Relaxed crystal structures

Ta2Nb3C4 (C2/m), relaxed in PBEsol:
{"group": "C2/m", "cell": {"a": 10.352, "b": 3.143, "c": 7.662, "beta": 119.85}, "sites": [["Ta", "4i", 0.396, 0, 0.6078], ["Nb", "2a", 0, 0, 0], ["Nb", "4i", 0.2056, 0, 0.8048], ["C", "4i", 0.1994, 0, 0.3055], ["C", "4i", 0.3988, 0, 0.1003]]}
